Relaxed structures from a DFT study of the gas-phase silylation BCl3 + SiH2Cl2 → BCl2SiHCl2 + HCl

They can include metastable forms and fragments. Learned potentials proposed many of the starting structures.

A free molecule (1 B, 4 Cl, 1 H and 1 Si atoms, singlet), relaxed in ωB97X-D3(BJ):
7
pbc="F F F"
Cl -2.32 0.525 -0.773
B -1.011 0.475 0.363
Cl -1.262 0.978 2.009
Si 0.796 -0.224 -0.177
H 1.915 0.306 0.626
Cl 1.161 0.193 -2.141
Cl 0.721 -2.252 0.093
